Relaxed point defects in MgGa2SiN4 (I-42m)

Each is one defect in a periodic cell, named by the atoms that it adds and removes. Nearby atoms may have rearranged, and its site needn't be the most stable one. Unless it was free, the lattice is the bulk crystal's, which may come from another functional.

Si in place of one N atom (Ga20Mg10N39Si11, charge +5), loosely relaxed in r2SCAN:
80
Lattice="-4.5381 0 8.505 -9.0762 4.5381 0 -6.8072 -6.8072 -4.2525" pbc="T T T"
N -9.995 -3.601 -3.177
N -7.885 -5.717 -3.136
Ga -6.818 -4.218 -2.191
Ga -13.319 -2.264 -2.175
Si -15.769 -2.171 -2.224
Ga -11.329 -4.539 -2.111
Ga -9.077 -2.226 -2.118
Ga -11.303 0.055 -2.119
N -10.347 -5.769 -0.969
N -12.328 -3.29 -0.986
N -7.822 -3.242 -0.986
N -10.356 -1.259 -1.039
N -5.806 -1.251 -1.013
N -12.354 1.271 -1.029
N -7.833 1.309 -0.989
Mg -9.068 -4.503 0.034
Si -11.316 -2.247 0.019
Si -6.794 -2.232 0.032
Mg -9.075 -0.027 -0.02
Mg -4.599 0.005 0.038
Si -11.353 2.268 -0.014
Si -6.814 2.284 -0.015
Mg -13.52 0.099 0.095
Si -15.974 -2.414 0.284
N -5.807 -3.283 1.019
N -10.315 -3.231 1.033
N -12.376 -1.285 1.019
N -3.297 -1.282 1.027
N -16.853 -1.229 1.043
N -7.797 -1.239 1.04
N -10.367 1.239 1.006
N -14.842 -3.316 1.104
N -5.865 1.347 1.077
N -7.986 3.455 1.095
Ga -11.303 -4.479 2.099
Ga -9.049 -2.235 2.142
Ga -11.362 -0.018 2.135
Ga -2.506 -0.012 2.138
Ga -9.078 2.013 2.109
Ga -18.133 -2.26 2.157
Ga -13.568 -2.26 2.193
Ga -4.562 -2.283 2.158
Ga -15.839 0.043 2.19
Ga -6.798 -0.011 2.154
N -9.945 3.646 3.13
N -10.011 -5.479 3.187
N -8.038 -3.499 3.235
N -14.592 -1.012 3.243
N -10.071 -0.968 3.22
N -5.521 -0.984 3.245
N -12.608 0.999 3.219
N -12.558 -3.56 3.28
N -17.139 -3.494 3.291
N -8.042 1.002 3.276
Si -13.591 -4.544 4.238
Si -9.031 -4.501 4.229
Mg -11.318 -2.202 4.238
Mg -15.792 -2.276 4.272
Mg -6.797 -2.241 4.274
Si -13.599 0.003 4.263
Si -9.087 0.003 4.277
Si -4.544 0.004 4.297
Mg -11.394 2.215 4.28
Mg -6.775 2.244 4.291
N -10.028 -3.489 5.264
N -17.093 -0.964 5.26
N -12.596 -0.989 5.297
N -8.086 -0.991 5.276
N -14.606 1.013 5.259
N -10.075 1.043 5.301
N -5.52 1.001 5.347
N -12.57 3.55 5.296
Ga -13.62 2.239 6.346
Ga -9.049 -2.217 6.407
Ga -11.349 0.012 6.403
Ga -6.848 -0.019 6.358
Ga -9.086 2.205 6.483
N -5.848 -1.313 7.423
N -7.788 1.219 7.554
Mg -4.566 0.029 8

Si in place of one N atom (Ga20Mg10N39Si11, charge -1), loosely relaxed in r2SCAN:
80
Lattice="-4.5381 0 8.505 -9.0762 4.5381 0 -6.8072 -6.8072 -4.2525" pbc="T T T"
Mg -15.852 -2.233 -4.133
N -8.152 -5.526 -3.263
N -10.116 -3.527 -3.276
Ga -6.902 -4.383 -2.255
Ga -13.465 -2.377 -2.263
Ga -9.138 -2.241 -2.167
Ga -11.382 -0.007 -2.158
Ga -11.309 -4.584 -2.146
N -7.819 1.204 -1.063
N -12.279 1.336 -1.058
N -10.323 -5.827 -1.013
N -12.262 -3.344 -1.032
N -7.891 -3.181 -1.04
N -5.806 -1.283 -1.044
N -10.374 -1.247 -1.042
Si -14.722 -1.114 -0.992
Mg -9.043 -4.559 -0.006
Mg -13.617 -4.505 0.003
Si -11.321 -2.287 -0.004
Si -6.832 -2.243 -0.008
Mg -9.101 -0.006 -0.018
Mg -4.536 -0.047 -0.009
Si -6.817 2.186 -0.021
Si -11.299 2.311 -0.007
Si -16.005 -2.386 0.14
Mg -13.356 0.261 0.293
N -10.314 -3.292 1.026
N -3.262 -1.269 1.027
N -7.83 -1.229 1.019
N -5.788 1.214 1.012
N -10.329 1.275 1.02
N -7.804 3.174 0.982
N -14.933 -3.372 1.122
N -5.833 -3.176 1.082
N -16.987 -1.323 1.135
N -12.252 -1.293 1.095
Ga -11.346 -4.537 2.132
Ga -13.627 -2.27 2.077
Ga -9.065 -2.267 2.114
Ga -15.889 -0.006 2.088
Ga -6.817 0.003 2.136
Ga -2.253 -0.004 2.143
Ga -18.233 -2.303 2.201
Ga -4.55 -2.198 2.169
Ga -11.276 0.01 2.163
Ga -9.068 2.272 2.153
N -17.184 -3.594 3.233
N -12.642 -3.548 3.203
N -8.062 -3.524 3.191
N -14.604 -0.994 3.172
N -10.036 -0.99 3.229
N -12.62 1.005 3.196
N -8.059 1.014 3.249
N -10.117 -5.54 3.263
N -5.555 -0.975 3.26
N -10.157 3.448 3.269
Mg -15.87 -2.286 4.133
Si -13.66 -4.546 4.213
Si -9.07 -4.519 4.214
Mg -6.814 -2.276 4.241
Mg -11.368 -2.242 4.155
Si -13.63 0 4.217
Si -9.05 -0.004 4.266
Si -4.54 0.013 4.273
Mg -11.395 2.226 4.298
N -10.073 -3.438 5.15
N -17.07 -1.003 5.138
N -12.631 -1.017 5.223
N -8.046 -0.999 5.285
N -14.619 1.002 5.256
N -10.102 0.96 5.272
N -5.541 1.022 5.279
N -12.642 3.518 5.292
Ga -11.364 -0.056 6.349
Ga -9.081 -2.287 6.357
Ga -6.78 0.001 6.386
Ga -9.116 2.183 6.416
Ga -13.631 2.254 6.389
N -5.745 -1.22 7.513
N -7.837 1.216 7.482

Si in place of one N atom (Ga20Mg10N39Si11, charge +2, atomic moments summing to 0.7 μB), loosely relaxed in r2SCAN:
80
Lattice="-4.5381 0 8.505 -9.0762 4.5381 0 -6.8072 -6.8072 -4.2525" pbc="T T T"
N -8.141 -5.532 -3.287
N -10.108 -3.523 -3.26
Ga -6.965 -4.274 -2.356
Ga -13.347 -2.435 -2.375
Ga -9.132 -2.233 -2.159
Ga -11.312 -4.581 -2.146
Ga -11.328 0.02 -2.139
Si -15.284 -1.677 -1.394
N -7.81 1.212 -1.056
N -10.314 -5.804 -0.999
N -12.31 -3.319 -1.032
N -7.865 -3.229 -1.033
N -10.36 -1.253 -1.029
N -5.804 -1.271 -1.04
N -12.35 1.265 -1.025
Mg -13.611 -4.525 0.04
Mg -9.059 -4.542 0.044
Si -11.332 -2.276 -0.008
Si -6.817 -2.25 -0.013
Mg -4.54 -0.054 0.02
Mg -13.589 0.03 0.048
Mg -9.074 -0.018 -0.007
Mg -0.027 -0.001 -0.003
Si -6.798 2.177 -0.034
Si -11.329 2.27 -0.004
Si -15.923 -2.31 0.498
N -7.805 3.201 0.944
N -10.341 -3.267 1.036
N -5.821 -3.277 1.005
N -12.356 -1.277 1.006
N -7.804 -1.259 1.027
N -5.789 1.227 1.024
N -10.326 1.276 1.032
N -3.246 -1.281 1.053
N -14.865 -3.374 1.25
N -16.982 -1.253 1.261
Ga -11.345 -4.533 2.135
Ga -4.545 -2.27 2.134
Ga -9.071 -2.249 2.122
Ga -11.341 0.012 2.113
Ga -6.797 -0.011 2.138
Ga -2.317 0.056 2.089
Ga -9.004 2.21 2.083
Ga -13.556 -2.248 2.183
Ga -15.877 0.071 2.198
Ga -18.255 -2.305 2.255
N -8.079 -3.489 3.248
N -14.584 -0.965 3.21
N -10.063 -0.967 3.197
N -5.529 -1.001 3.236
N -12.591 1.023 3.218
N -8.047 1.025 3.246
N -9.806 3.803 3.16
N -10.122 -5.523 3.289
N -17.163 -3.574 3.258
N -12.599 -3.536 3.252
Mg -15.837 -2.264 4.141
Si -13.667 -4.529 4.207
Si -9.076 -4.511 4.239
Mg -11.328 -2.206 4.185
Si -13.597 0.024 4.248
Si -9.068 0.013 4.243
Mg -11.337 2.288 4.23
Mg -6.804 -2.242 4.273
Si -4.532 0.001 4.265
N -10.061 -3.457 5.231
N -17.084 -0.983 5.204
N -12.613 -1.013 5.25
N -10.095 1.019 5.244
N -8.072 -0.979 5.276
N -14.61 1.015 5.266
N -5.528 1.005 5.288
N -12.587 3.529 5.275
Ga -11.351 -0.027 6.344
Ga -9.059 -2.24 6.376
Ga -6.795 -0.006 6.376
Ga -13.604 2.25 6.373
Ga -9.12 2.151 6.47
N -5.795 -1.278 7.47
N -7.826 1.204 7.504

Si in place of one N atom (Ga20Mg10N39Si11, charge +4, atomic moments summing to 0.5 μB), loosely relaxed in r2SCAN:
80
Lattice="-4.5381 0 8.505 -9.0762 4.5381 0 -6.8072 -6.8072 -4.2525" pbc="T T T"
N -7.993 -5.73 -3.219
N -10.01 -3.595 -3.187
Si -15.786 -2.08 -2.263
Ga -6.771 -4.264 -2.207
Ga -11.329 -4.535 -2.108
Ga -13.348 -2.25 -2.12
Ga -9.071 -2.24 -2.123
Ga -11.306 0.047 -2.111
N -10.352 -5.775 -0.97
N -12.318 -3.296 -0.971
N -7.803 -3.257 -1.014
N -10.346 -1.263 -1.031
N -5.808 -1.247 -1.014
N -12.371 1.252 -1.017
N -7.838 1.313 -0.977
Mg -9.039 -4.525 0.027
Si -11.304 -2.256 0.03
Si -6.793 -2.245 0.02
Mg -9.075 -0.022 -0.002
Mg -4.608 0.008 0.045
Si -11.366 2.259 -0.009
Si -6.826 2.306 -0.001
Mg -13.589 -4.563 0.056
Mg -13.555 0.034 0.083
Si -15.799 -2.33 0.238
N -5.804 -3.292 1.014
N -10.298 -3.247 1.032
N -16.829 -1.251 1.044
N -12.356 -1.295 1.041
N -7.794 -1.25 1.037
N -3.314 -1.294 1.026
N -10.365 1.253 1.02
N -5.874 1.352 1.083
N -7.986 3.475 1.095
N -14.843 -3.366 1.164
Ga -11.299 -4.484 2.107
Ga -18.105 -2.256 2.136
Ga -9.044 -2.246 2.148
Ga -11.361 -0.01 2.14
Ga -2.508 -0.015 2.126
Ga -9.083 2.076 2.121
Ga -13.568 -2.286 2.203
Ga -4.568 -2.293 2.155
Ga -15.842 0.025 2.178
Ga -6.807 -0.007 2.154
N -9.919 3.708 3.11
N -10.004 -5.484 3.186
N -8.025 -3.508 3.238
N -14.586 -1.012 3.248
N -10.069 -0.969 3.217
N -5.527 -0.985 3.245
N -12.603 1.012 3.233
N -12.559 -3.575 3.291
N -17.151 -3.493 3.295
N -8.053 1.013 3.27
Si -13.598 -4.573 4.248
Si -9.033 -4.5 4.233
Mg -11.326 -2.201 4.234
Mg -15.807 -2.275 4.272
Mg -6.799 -2.242 4.279
Si -13.597 0.005 4.265
Si -9.093 0.01 4.274
Si -4.547 0.003 4.299
Mg -11.362 2.262 4.263
N -10.023 -3.454 5.232
N -17.107 -0.966 5.283
N -12.597 -0.986 5.3
N -8.088 -0.985 5.274
N -14.609 1.009 5.264
N -10.09 1.043 5.293
N -12.575 3.55 5.3
N -5.522 0.995 5.355
Ga -13.619 2.236 6.346
Ga -9.053 -2.218 6.404
Ga -11.353 0.019 6.403
Ga -6.862 -0.012 6.37
Ga -9.099 2.21 6.484
N -5.863 -1.327 7.418
N -7.813 1.215 7.554
Mg -4.563 0.014 7.98

Si in place of one Mg atom (Ga20Mg9N40Si11, charge +2), relaxed in r2SCAN:
80
Lattice="-4.5381 0 8.505 -9.0762 4.5381 0 -6.8072 -6.8072 -4.2525" pbc="T T T"
Si -15.882 -2.269 -4.232
N -7.912 -5.7 -3.324
N -10.011 -3.611 -3.196
Ga -11.352 -4.539 -2.116
Ga -6.768 -4.538 -2.072
Ga -9.061 -2.28 -2.106
Ga -13.618 -2.233 -2.073
Ga -11.326 0.006 -2.105
N -10.332 -5.806 -1.038
N -12.368 -3.28 -1.026
N -7.807 -3.301 -1.013
N -14.876 -1.26 -0.966
N -10.343 -1.286 -1.014
N -5.809 -1.265 -0.991
N -12.277 1.338 -1.022
N -7.836 1.278 -1.011
Mg -13.626 -4.53 0.019
Mg -9.082 -4.543 0.015
Si -15.888 -2.27 0.05
Si -11.356 -2.279 0.012
Si -6.81 -2.285 0.024
Mg -13.578 0.034 0.026
Mg -9.083 -0.015 0.016
Mg -4.576 0.024 0.045
Si -6.846 2.299 -0.024
Si -11.318 2.302 0.061
N -7.973 3.433 0.93
N -10.359 -3.304 1.041
N -12.344 -1.267 1.04
N -7.828 -1.288 1.044
N -3.272 -1.246 1.041
N -10.331 1.273 1.046
N -14.881 -3.272 1.067
N -5.809 -3.287 1.052
N -16.917 -1.271 1.062
N -5.885 1.335 1.055
Ga -11.383 -4.542 2.118
Ga -18.154 -2.308 2.125
Ga -9.101 -2.286 2.142
Ga -4.544 -2.274 2.143
Ga -6.838 -0.001 2.134
Ga -13.611 -2.258 2.153
Ga -15.886 -0.025 2.152
Ga -11.344 -0.009 2.153
Ga -2.269 -0.036 2.166
Ga -9.116 2.269 2.172
N -8.15 -3.615 3.23
N -12.592 -3.547 3.248
N -5.557 -1 3.221
N -12.61 1.003 3.243
N -8.081 1.026 3.236
N -17.153 -3.52 3.258
N -14.62 -1.01 3.269
N -10.074 -1.009 3.254
N -10.079 3.538 3.268
N -10.236 -5.7 3.368
Si -13.584 -4.571 4.231
Mg -6.839 -2.295 4.222
Si -4.543 -0.005 4.236
Si -9.101 -4.569 4.322
Mg -15.852 -2.295 4.301
Mg -11.344 -2.263 4.285
Si -13.612 0.006 4.274
Si -9.075 0.007 4.27
Mg -11.344 2.25 4.275
N -10.08 -3.54 5.317
N -17.149 -1.018 5.312
N -12.616 -1 5.304
N -8.048 -1.003 5.287
N -14.629 1.029 5.292
N -10.075 1 5.31
N -5.541 1.002 5.267
N -12.615 3.537 5.27
Ga -9.069 -2.241 6.406
Ga -11.347 -0.004 6.402
Ga -6.809 0.029 6.364
Ga -13.59 2.27 6.36
Ga -9.077 2.266 6.405
N -7.806 1.242 7.504
N -5.645 -1.105 7.617
